Relaxed structures: R-3m PdCoO2(0001) on P63/mmc ZrNi3(0001)

13 cells of PdCoO2(0001) on 4 of ZrNi3(0001), with [7-5-20] along [11-20]; the film is strained by +3.3% and +3.3% in the plane and −1.1% along its normal. The learned potential PET-MAD placed the film on the substrate, for up to three pairs of terminations. DFT then relaxed up to 6 Å on each side of the interface, with the rest of the substrate held and the rest of the film rigid, and the same atoms of each slab alone.

The interface (26 Co, 72 Ni, 52 O, 26 Pd and 24 Zr atoms), relaxed in r2SCAN+rVV10:
200
Lattice="10.4966 0 0 -5.2483 9.0903 0 0 0 35.84" pbc="T T F"
Zr 0.002 3.032 6.709
Zr 5.25 3.032 6.709
Zr -2.622 7.577 6.709
Zr 2.626 7.577 6.709
Ni 1.296 0.746 6.757
Ni 6.544 0.746 6.757
Ni 3.952 0.751 6.756
Ni 9.201 0.751 6.756
Ni 2.624 3.05 6.758
Ni 7.872 3.05 6.758
Ni -1.329 5.291 6.757
Ni 1.328 5.296 6.756
Ni 3.92 5.291 6.757
Ni 6.576 5.296 6.756
Ni 0 7.596 6.758
Ni 5.248 7.596 6.758
Ni 0.001 1.429 8.814
Ni 5.249 1.429 8.814
Zr 2.624 1.516 8.834
Zr 7.872 1.516 8.834
Ni -1.388 3.832 8.816
Ni 1.388 3.833 8.816
Ni 3.86 3.832 8.816
Ni 6.636 3.833 8.816
Ni -2.624 5.974 8.814
Ni 2.625 5.974 8.814
Zr 0 6.061 8.834
Zr 5.248 6.061 8.834
Ni -4.012 8.377 8.816
Ni -1.236 8.378 8.816
Ni 1.236 8.377 8.816
Ni 4.012 8.378 8.816
Zr 0 3.03 10.941
Zr 5.249 3.03 10.941
Zr -2.624 7.575 10.941
Zr 2.624 7.575 10.941
Ni 1.217 0.703 10.954
Ni 4.031 0.704 10.953
Ni 6.465 0.703 10.954
Ni 9.279 0.704 10.953
Ni 2.624 3.141 10.954
Ni 7.873 3.141 10.954
Ni -1.407 5.248 10.954
Ni 1.407 5.249 10.953
Ni 3.841 5.248 10.954
Ni 6.655 5.249 10.953
Ni 0 7.686 10.954
Ni 5.248 7.686 10.954
Ni 2.616 5.929 13.049
Ni 4.056 8.392 13.049
Ni 0.015 1.411 13.07
Ni 5.252 1.426 13.071
Zr 2.627 1.514 13.079
Zr 7.885 1.525 13.075
Ni -1.399 3.844 13.093
Ni 1.387 3.832 13.072
Ni 3.841 3.829 13.071
Ni 6.654 3.836 13.092
Ni -2.626 5.956 13.093
Zr 5.255 6.046 13.075
Zr -0.013 6.064 13.075
Ni -4.009 8.375 13.072
Ni -1.227 8.394 13.071
Ni 1.205 8.405 13.05
Zr 2.629 7.575 15.088
Ni 1.232 0.669 15.205
Ni 4.053 0.728 15.204
Ni 6.506 0.745 15.176
Ni 9.3 0.689 15.169
Zr -0.002 3.005 15.201
Zr 5.231 3.046 15.198
Ni 2.593 3.146 15.204
Ni 7.881 3.14 15.245
Ni 3.825 5.243 15.172
Ni 6.651 5.243 15.248
Ni -1.409 5.252 15.247
Ni 1.354 5.26 15.177
Zr -2.6 7.582 15.205
Ni 5.271 7.627 15.177
Ni 0.007 7.708 15.173
Ni 2.526 6.054 17.174
Ni 3.997 8.254 17.166
Ni 1.365 8.426 17.178
Ni 0.052 1.335 17.306
Zr 2.628 1.517 17.33
Ni 5.342 1.514 17.306
Zr 8.011 1.498 17.333
Ni 3.766 3.833 17.309
Ni 1.268 3.872 17.307
Zr 5.16 5.949 17.349
Zr -0.048 6.191 17.332
Ni -3.972 8.247 17.322
Ni -1.178 8.461 17.312
Ni 6.578 3.733 17.366
Ni -1.276 3.833 17.377
Ni -2.681 6.06 17.375
Pd -0.757 2.378 19.44
Pd 5.075 3.951 19.441
Pd -1.714 7.247 19.44
Pd 1.251 0.521 19.459
Pd 4.158 0.831 19.458
Pd 6.698 1.783 19.483
Pd 2.419 3.193 19.459
Pd 7.861 4.524 19.479
Pd 0.275 4.872 19.478
Pd 3.15 5.994 19.477
Pd 6.108 6.913 19.488
Pd 1.018 7.851 19.473
Pd 3.668 8.779 19.468
O -0.628 2.413 21.547
O 5.041 3.838 21.547
O 7.866 4.519 21.546
O -1.805 7.31 21.543
O 1.412 0.332 21.557
O 4.225 1.025 21.557
O 7.057 1.723 21.561
O 2.223 3.115 21.556
O 0.197 5.215 21.559
O 3.039 5.918 21.562
O 5.85 6.62 21.559
O 0.997 7.999 21.56
O 3.821 8.726 21.559
Co 5.846 0.555 22.476
Co 8.67 1.257 22.479
Co 1.005 1.956 22.473
Co 3.83 2.655 22.475
Co 6.653 3.356 22.473
Co -1.015 4.049 22.473
Co 1.816 4.751 22.477
Co 4.641 5.455 22.48
Co -3.029 6.154 22.471
Co -0.205 6.845 22.478
Co 2.619 7.549 22.473
Co 5.444 8.253 22.476
Co -2.225 8.95 22.472
O 7.458 0.088 23.397
O -0.208 0.794 23.395
O 2.618 1.488 23.397
O 5.447 2.189 23.396
O 8.266 2.889 23.396
O 0.598 3.587 23.395
O 3.43 4.286 23.397
O 6.256 4.991 23.395
O -1.417 5.681 23.395
O 1.41 6.38 23.397
O 4.236 7.089 23.397
O -3.436 7.781 23.394
O -0.613 8.478 23.396
Pd 7.462 0.093 25.383
Pd -0.208 0.792 25.383
Pd 2.618 1.491 25.383
Pd 5.444 2.19 25.383
Pd 8.27 2.89 25.383
Pd 0.599 3.589 25.383
Pd 3.425 4.288 25.383
Pd 6.251 4.987 25.383
Pd -1.419 5.687 25.383
Pd 1.407 6.386 25.383
Pd 4.233 7.085 25.383
Pd -3.438 7.784 25.383
Pd -0.612 8.484 25.383
O 7.46 0.097 27.352
O -0.21 0.796 27.352
O 2.616 1.496 27.352
O 5.442 2.195 27.352
O 8.268 2.894 27.352
O 0.597 3.593 27.352
O 3.423 4.293 27.352
O 6.249 4.992 27.352
O -1.421 5.691 27.352
O 1.405 6.39 27.352
O 4.231 7.09 27.352
O -3.44 7.789 27.352
O -0.614 8.488 27.352
Co 1.404 0.33 28.299
Co 4.23 1.03 28.299
Co 7.056 1.729 28.299
Co -0.615 2.428 28.299
Co 2.211 3.127 28.299
Co 5.037 3.827 28.299
Co 7.863 4.526 28.299
Co 0.192 5.225 28.299
Co 3.019 5.924 28.299
Co 5.845 6.624 28.299
Co -1.826 7.323 28.299
Co 1 8.022 28.299
Co 3.826 8.721 28.299
O 5.846 0.563 29.13
O 8.672 1.262 29.13
O 1.001 1.962 29.13
O 3.827 2.661 29.13
O 6.653 3.36 29.13
O -1.017 4.059 29.13
O 1.809 4.759 29.13
O 4.635 5.458 29.13
O -3.036 6.157 29.13
O -0.21 6.856 29.13
O 2.616 7.556 29.13
O 5.442 8.255 29.13
O -2.229 8.954 29.13

The strained slab of R-3m PdCoO2(0001) alone (26 Co, 52 O and 26 Pd atoms), relaxed in r2SCAN+rVV10:
104
Lattice="10.4966 0 0 -5.2483 9.0903 0 0 0 23.04" pbc="T T F"
Pd 1.42 0.335 6.729
Pd 4.24 1.035 6.728
Pd 7.066 1.738 6.728
Pd -0.604 2.433 6.728
Pd 2.223 3.128 6.727
Pd 5.05 3.83 6.728
Pd 7.87 4.532 6.73
Pd 0.202 5.226 6.729
Pd 3.039 5.92 6.729
Pd 5.857 6.626 6.729
Pd -1.816 7.331 6.729
Pd 1.003 8.036 6.729
Pd 3.84 8.73 6.729
O 1.41 0.325 8.749
O 4.236 1.024 8.749
O 7.062 1.724 8.749
O -0.608 2.423 8.749
O 2.218 3.122 8.748
O 5.044 3.821 8.749
O 7.87 4.52 8.749
O 0.199 5.22 8.749
O 3.025 5.919 8.748
O 5.851 6.618 8.75
O -1.819 7.318 8.749
O 1.006 8.017 8.749
O 3.833 8.716 8.749
Co 5.851 0.558 9.67
Co 8.677 1.257 9.67
Co 1.007 1.956 9.67
Co 3.832 2.655 9.67
Co 6.659 3.355 9.67
Co -1.012 4.054 9.669
Co 1.814 4.753 9.669
Co 4.639 5.453 9.67
Co -3.031 6.152 9.67
Co -0.204 6.851 9.67
Co 2.621 7.551 9.669
Co 5.447 8.25 9.67
Co -2.224 8.949 9.67
O 7.466 0.091 10.593
O -0.205 0.791 10.593
O 2.621 1.49 10.594
O 5.447 2.189 10.594
O 8.273 2.889 10.593
O 0.603 3.588 10.594
O 3.428 4.287 10.594
O 6.255 4.986 10.594
O -1.416 5.685 10.593
O 1.41 6.385 10.593
O 4.236 7.084 10.593
O -3.435 7.783 10.594
O -0.608 8.482 10.594
Pd 7.465 0.094 12.587
Pd -0.206 0.793 12.587
Pd 2.62 1.492 12.587
Pd 5.446 2.191 12.587
Pd 8.272 2.891 12.587
Pd 0.602 3.59 12.587
Pd 3.428 4.289 12.587
Pd 6.254 4.988 12.587
Pd -1.417 5.688 12.587
Pd 1.409 6.387 12.587
Pd 4.235 7.086 12.587
Pd -3.436 7.785 12.587
Pd -0.61 8.485 12.587
O 7.463 0.098 14.555
O -0.208 0.797 14.555
O 2.618 1.497 14.555
O 5.444 2.196 14.555
O 8.27 2.895 14.555
O 0.6 3.594 14.555
O 3.426 4.294 14.555
O 6.252 4.993 14.555
O -1.419 5.692 14.555
O 1.407 6.391 14.555
O 4.233 7.091 14.555
O -3.437 7.79 14.555
O -0.611 8.489 14.555
Co 1.406 0.331 15.503
Co 4.232 1.031 15.503
Co 7.058 1.73 15.503
Co -0.613 2.429 15.503
Co 2.213 3.128 15.503
Co 5.039 3.828 15.503
Co 7.865 4.527 15.503
Co 0.195 5.226 15.503
Co 3.021 5.925 15.503
Co 5.847 6.625 15.503
Co -1.824 7.324 15.503
Co 1.002 8.023 15.503
Co 3.828 8.722 15.503
O 5.848 0.564 16.334
O 8.674 1.263 16.334
O 1.004 1.963 16.334
O 3.83 2.662 16.334
O 6.656 3.361 16.334
O -1.015 4.06 16.334
O 1.811 4.76 16.334
O 4.637 5.459 16.334
O -3.034 6.158 16.334
O -0.208 6.857 16.334
O 2.618 7.557 16.334
O 5.444 8.256 16.334
O -2.226 8.955 16.334

The interface (26 Co, 72 Ni, 52 O, 26 Pd and 24 Zr atoms), relaxed in r2SCAN+rVV10:
200
Lattice="10.4966 0 0 -5.2483 9.0903 0 0 0 35.84" pbc="T T F"
Zr 0.002 3.032 6.829
Zr 5.25 3.032 6.829
Zr -2.622 7.577 6.829
Zr 2.626 7.577 6.829
Ni 1.296 0.746 6.877
Ni 6.544 0.746 6.877
Ni 3.952 0.751 6.876
Ni 9.201 0.751 6.876
Ni 2.624 3.05 6.878
Ni 7.872 3.05 6.878
Ni -1.329 5.291 6.877
Ni 1.328 5.296 6.876
Ni 3.92 5.291 6.877
Ni 6.576 5.296 6.876
Ni 0 7.596 6.878
Ni 5.248 7.596 6.878
Ni 0.001 1.429 8.934
Ni 5.249 1.429 8.934
Ni -1.388 3.832 8.936
Ni 1.388 3.833 8.936
Ni 3.86 3.832 8.936
Ni 6.636 3.833 8.936
Ni -2.624 5.974 8.934
Ni 2.625 5.974 8.934
Ni -4.012 8.377 8.936
Ni -1.236 8.378 8.936
Ni 1.236 8.377 8.936
Ni 4.012 8.378 8.936
Zr 2.624 1.516 8.954
Zr 7.872 1.516 8.954
Zr 0 6.061 8.954
Zr 5.248 6.061 8.954
Ni 1.217 0.703 11.074
Ni 4.031 0.704 11.073
Ni 6.465 0.703 11.074
Ni 9.279 0.704 11.073
Zr 0 3.03 11.061
Zr 5.249 3.03 11.061
Ni 2.624 3.141 11.075
Ni 7.873 3.141 11.075
Ni -1.407 5.248 11.074
Ni 1.407 5.249 11.073
Ni 3.841 5.248 11.074
Ni 6.655 5.249 11.073
Zr -2.624 7.575 11.061
Zr 2.624 7.575 11.061
Ni 0 7.686 11.075
Ni 5.248 7.686 11.075
Ni 0.004 1.396 13.196
Ni 5.25 1.431 13.194
Zr 2.625 1.515 13.198
Zr 7.875 1.514 13.196
Ni -1.404 3.834 13.19
Ni 1.386 3.83 13.195
Ni 3.834 3.843 13.197
Ni 6.649 3.846 13.19
Ni 2.616 5.937 13.184
Ni -2.616 5.955 13.19
Zr 0.002 6.062 13.196
Zr 5.248 6.059 13.196
Ni -4.007 8.374 13.196
Ni -1.21 8.396 13.197
Ni 1.213 8.401 13.184
Ni 4.048 8.386 13.183
Zr 2.627 7.575 15.234
Ni 1.215 0.649 15.321
Ni 4.08 0.726 15.319
Ni 9.258 0.67 15.346
Ni 6.496 0.761 15.346
Zr -0.033 2.981 15.301
Zr 5.226 3.084 15.301
Ni 7.847 3.12 15.316
Ni 2.584 3.171 15.322
Ni -1.372 5.234 15.318
Ni 1.344 5.245 15.346
Ni 3.828 5.284 15.346
Ni 6.655 5.282 15.316
Zr -2.561 7.57 15.301
Ni 5.287 7.63 15.345
Ni 0.041 7.679 15.346
Zr 2.625 1.517 17.332
Ni -1.39 3.802 17.331
Ni 6.612 3.85 17.328
Ni -2.597 5.988 17.329
Ni 2.518 6.076 17.337
Ni 3.978 8.232 17.338
Ni 1.382 8.418 17.337
Ni 0.031 1.217 17.406
Ni 5.291 1.66 17.444
Ni 1.169 3.755 17.441
Ni 3.662 3.91 17.41
Ni -3.83 8.228 17.447
Ni -1.063 8.514 17.406
Zr 7.929 1.52 17.521
Zr 5.225 6.012 17.52
Zr -0.03 6.107 17.522
O 7.463 0.139 19.189
O 8.322 2.908 19.199
O 6.226 4.985 19.201
O -1.425 5.761 19.2
O 1.403 6.401 19.188
O 4.259 7.112 19.187
O -0.187 0.894 19.28
O 5.451 2.167 19.288
O 0.653 3.644 19.287
O 3.49 4.272 19.28
O -3.476 7.84 19.29
O -0.673 8.489 19.281
O 2.625 1.521 19.377
Co -0.588 2.467 20.247
Co 5.052 3.831 20.248
Co -2.623 4.551 20.213
Co 3.043 5.94 20.208
Co -1.835 7.355 20.247
Co 0.995 8.04 20.208
Co 3.839 8.764 20.208
Co 1.394 0.363 20.275
Co 4.245 1.034 20.274
Co 7.055 1.748 20.255
Co 2.238 3.167 20.274
Co 0.215 5.243 20.255
Co 5.856 6.662 20.256
O 8.686 1.282 21.138
O 6.689 3.39 21.142
O -1.025 4.104 21.142
O 4.636 5.482 21.139
O -3.035 6.157 21.143
O -0.198 6.889 21.138
O 2.626 7.582 21.108
O 5.863 0.561 21.152
O 1.003 2.015 21.179
O 3.864 2.679 21.179
O 1.838 4.805 21.151
O 5.423 8.288 21.152
O -2.239 8.959 21.179
Pd 5.857 0.573 23.146
Pd 8.684 1.277 23.139
Pd 6.678 3.385 23.142
Pd -1.021 4.095 23.141
Pd 1.824 4.791 23.146
Pd 4.63 5.48 23.14
Pd -3.035 6.163 23.142
Pd -0.197 6.889 23.139
Pd 2.623 7.579 23.126
Pd 5.435 8.281 23.146
Pd 1.003 2 23.155
Pd 3.85 2.681 23.155
Pd -2.232 8.964 23.155
O 5.851 0.583 25.129
O 8.677 1.282 25.129
O 1.006 1.981 25.129
O 3.832 2.681 25.129
O 6.658 3.38 25.129
O -1.012 4.079 25.129
O 1.814 4.778 25.129
O 4.64 5.478 25.129
O -3.031 6.177 25.129
O -0.205 6.876 25.129
O 2.621 7.575 25.129
O 5.447 8.275 25.129
O -2.224 8.974 25.129
Co 7.465 0.117 26.048
Co -0.205 0.817 26.048
Co 2.621 1.516 26.048
Co 5.447 2.215 26.048
Co 8.273 2.914 26.048
Co 0.602 3.614 26.048
Co 3.428 4.313 26.048
Co 6.254 5.012 26.048
Co -1.416 5.711 26.048
Co 1.41 6.41 26.048
Co 4.236 7.11 26.048
Co -3.435 7.809 26.048
Co -0.609 8.508 26.048
O 1.41 0.351 26.953
O 4.236 1.051 26.953
O 7.062 1.75 26.953
O -0.608 2.449 26.953
O 2.218 3.148 26.953
O 5.044 3.848 26.953
O 7.87 4.547 26.953
O 0.199 5.246 26.953
O 3.025 5.946 26.953
O 5.851 6.645 26.953
O -1.819 7.344 26.953
O 1.007 8.043 26.953
O 3.833 8.742 26.953
Pd 1.422 0.361 29.008
Pd 4.248 1.06 29.008
Pd 7.074 1.759 29.008
Pd -0.597 2.459 29.008
Pd 2.229 3.158 29.008
Pd 5.055 3.857 29.008
Pd -2.615 4.556 29.008
Pd 0.211 5.256 29.008
Pd 3.037 5.955 29.008
Pd 5.863 6.654 29.008
Pd -1.808 7.354 29.008
Pd 1.018 8.053 29.008
Pd 3.844 8.752 29.008

The strained slab of R-3m PdCoO2(0001) alone (26 Co, 52 O and 26 Pd atoms), relaxed in r2SCAN+rVV10:
104
Lattice="10.4966 0 0 -5.2483 9.0903 0 0 0 23.04" pbc="T T F"
O 7.472 0.123 6.694
O -0.199 0.822 6.694
O 2.627 1.521 6.693
O 5.453 2.221 6.694
O 8.279 2.92 6.694
O 0.609 3.619 6.693
O 3.434 4.318 6.693
O 6.26 5.017 6.694
O -1.41 5.717 6.694
O 1.416 6.416 6.693
O 4.242 7.115 6.694
O -3.429 7.815 6.694
O -0.603 8.514 6.694
Co 1.417 0.356 7.545
Co 4.243 1.056 7.545
Co 7.069 1.755 7.545
Co -0.602 2.454 7.545
Co 2.224 3.153 7.545
Co 5.05 3.852 7.545
Co -2.62 4.551 7.545
Co 0.206 5.251 7.545
Co 3.032 5.95 7.545
Co 5.858 6.649 7.545
Co -1.813 7.348 7.545
Co 1.013 8.048 7.545
Co 3.839 8.747 7.545
O 5.857 0.589 8.487
O 8.683 1.288 8.487
O 1.013 1.987 8.487
O 3.839 2.687 8.487
O 6.665 3.386 8.487
O -1.006 4.085 8.487
O 1.82 4.784 8.487
O 4.646 5.484 8.487
O -3.024 6.183 8.487
O -0.199 6.882 8.487
O 2.627 7.581 8.487
O 5.454 8.281 8.487
O -2.217 8.98 8.487
Pd 5.857 0.586 10.461
Pd 8.683 1.286 10.461
Pd 1.012 1.985 10.461
Pd 3.838 2.684 10.461
Pd 6.664 3.383 10.461
Pd -1.006 4.083 10.461
Pd 1.82 4.782 10.461
Pd 4.646 5.481 10.461
Pd -3.025 6.18 10.461
Pd -0.199 6.88 10.461
Pd 2.627 7.579 10.461
Pd 5.453 8.278 10.461
Pd -2.217 8.977 10.461
O 5.856 0.585 12.456
O 8.682 1.284 12.456
O 1.012 1.983 12.456
O 3.838 2.682 12.456
O 6.664 3.381 12.456
O -1.007 4.081 12.456
O 1.819 4.78 12.456
O 4.645 5.479 12.456
O -3.025 6.178 12.456
O -0.199 6.878 12.456
O 2.627 7.577 12.456
O 5.453 8.276 12.456
O -2.218 8.976 12.456
Co 7.471 0.119 13.375
Co -0.2 0.818 13.375
Co 2.626 1.517 13.375
Co 5.452 2.217 13.375
Co 8.278 2.916 13.375
Co 0.608 3.615 13.375
Co 3.434 4.314 13.375
Co 6.26 5.014 13.375
Co -1.411 5.713 13.375
Co 1.415 6.412 13.375
Co 4.241 7.111 13.375
Co -3.429 7.811 13.375
Co -0.603 8.51 13.375
O 1.416 0.353 14.281
O 4.242 1.052 14.281
O 7.068 1.752 14.281
O -0.602 2.451 14.281
O 2.224 3.15 14.281
O 5.05 3.849 14.281
O -2.621 4.549 14.281
O 0.205 5.248 14.281
O 3.031 5.947 14.281
O 5.857 6.646 14.281
O -1.814 7.346 14.281
O 1.012 8.045 14.281
O 3.838 8.744 14.281
Pd 1.427 0.363 16.336
Pd 4.253 1.062 16.336
Pd 7.079 1.761 16.336
Pd -0.591 2.46 16.336
Pd 2.235 3.16 16.336
Pd 5.061 3.859 16.336
Pd -2.61 4.558 16.336
Pd 0.216 5.257 16.336
Pd 3.042 5.957 16.336
Pd 5.868 6.656 16.336
Pd -1.802 7.355 16.336
Pd 1.024 8.054 16.336
Pd 3.85 8.754 16.336
